Relaxed surfaces of Cs2SnHgTe4 (I-42m)

Miller indices refer to the conventional cell with roughly a = 9.1 Å, c = 7.5 Å. A slab's termination, or an adsorbate's site, needn't be the most stable one. Unless it was free, the lattice is the bulk crystal's, which may come from another functional.

A (110) slab (4 Cs, 2 Hg, 2 Sn and 8 Te atoms), relaxed in r2SCAN+rVV10:
16
Lattice="7.4405 0 0 -3.6212 6.4999 0 0 0 29.2101" pbc="T T F"
Cs -1.013 4.9 8.426
Te 0.986 1.734 9.289
Sn 1.923 3.252 11.407
Te 4.657 3.693 11.411
Te 1.033 5.881 11.361
Hg -3.577 6.478 11.445
Te 1.029 1.694 13.533
Cs 4.707 1.618 14.627
Cs -0.824 4.868 14.583
Te 2.938 4.944 15.677
Sn 0.014 0.002 17.803
Te 2.748 0.443 17.799
Te -0.876 2.631 17.849
Hg 1.954 3.228 17.765
Te 2.895 4.984 19.921
Cs 4.518 1.65 20.784

A (100) slab (6 Cs, 3 Hg, 3 Sn and 12 Te atoms), relaxed in r2SCAN+rVV10:
24
Lattice="7.5389 0 0 0 9.0722 0 0 0 28.4533" pbc="T T F"
Te 1.779 1.455 8.211
Te 5.76 7.618 8.211
Hg 3.769 0 9.648
Cs 3.769 4.536 9.618
Sn 0 0 9.741
Cs 0 4.536 9.79
Te 5.73 1.531 11.217
Te 1.809 7.542 11.217
Te 1.98 3.043 12.714
Te 5.559 6.029 12.714
Cs 0 0 14.227
Cs 3.769 0 14.227
Hg 0 4.536 14.227
Sn 3.769 4.536 14.227
Te 5.559 3.043 15.739
Te 1.98 6.029 15.739
Te 1.809 1.531 17.237
Te 5.73 7.542 17.237
Sn 0 0 18.712
Cs 0 4.536 18.663
Hg 3.769 0 18.805
Cs 3.769 4.536 18.836
Te 5.76 1.455 20.243
Te 1.779 7.618 20.243

A (211) slab (6 Cs, 3 Hg, 3 Sn and 12 Te atoms), relaxed in r2SCAN+rVV10 with the first 8 atoms held:
24
Lattice="7.4405 0 0 -1.7116 11.6709 0 0 0 25.3117" pbc="T T F"
Hg 0 3.526 11.763
Cs -0.856 9.362 11.763
Te 4.612 3.004 12.106
Te 0.999 6.112 12.601
Te 2.908 10.021 12.628
Te 0.831 1.208 13.288
Sn 5.531 0.811 13.549
Cs 4.675 6.647 13.549
Cs 4.988 3.349 8.062
Te 0.932 8.3 8.507
Hg 3.52 9.315 8.936
Te 1.116 3.74 9.116
Te 4.753 11.652 9.207
Te 4.669 6.685 9.751
Cs 2.724 0.423 9.873
Sn 1.967 6.227 9.972
Cs 2.778 3.859 15.27
Hg 2.02 9.755 15.272
Te -0.922 9.207 15.665
Te 4.667 0.684 16.208
Sn 0.278 6.891 16.334
Te 6.571 4.509 16.38
Te 2.83 7.487 16.916
Cs 0.848 0.9 17.22

A (201) slab (12 Cs, 6 Hg, 6 Sn and 24 Te atoms), relaxed in r2SCAN+rVV10 with the first 16 atoms held:
48
Lattice="9.0722 0 0 0 17.5967 0 0 0 26.8145" pbc="T T F"
Te 1.501 13.5 12.077
Te 3.036 4.553 12.166
Cs 0 7.016 12.436
Hg 4.536 7.016 12.436
Sn 0 15.814 12.436
Cs 4.536 15.814 12.436
Te 3.036 9.479 12.705
Te 1.501 0.532 12.794
Te 6.037 1.472 14.02
Te 7.572 10.122 14.11
Cs 0 3.786 14.379
Sn 4.536 3.786 14.379
Hg 0 12.584 14.379
Cs 4.536 12.584 14.379
Te 7.572 15.047 14.648
Te 6.037 6.1 14.738
Te 1.701 2.307 8.111
Cs 4.726 5.111 8.199
Cs 0.147 13.83 8.232
Te 3.067 11.058 8.306
Te 3.202 16.141 8.608
Te 1.501 6.826 8.909
Hg 3.82 13.6 9.314
Sn 0.608 4.391 9.444
Hg 1.146 0.152 9.893
Te 6.061 7.943 10.176
Te 7.624 16.497 10.185
Cs 4.751 1.509 10.443
Sn 4.553 10.23 10.503
Cs 0.018 10.283 10.477
Te 7.434 4.055 10.809
Te 6.051 12.575 10.816
Te 1.515 7.025 15.998
Te 2.898 15.546 16.005
Cs 4.554 9.317 16.337
Sn 0.017 9.37 16.312
Cs 0.215 0.494 16.371
Te 3.087 3.104 16.63
Te 1.525 11.657 16.639
Hg 5.682 1.851 16.922
Sn 5.144 15.209 17.37
Hg 8.356 6 17.501
Te 6.038 12.775 17.906
Te 7.738 3.459 18.206
Te 7.603 8.542 18.508
Cs 4.683 5.771 18.583
Cs 0.19 14.489 18.615
Te 6.237 17.293 18.703
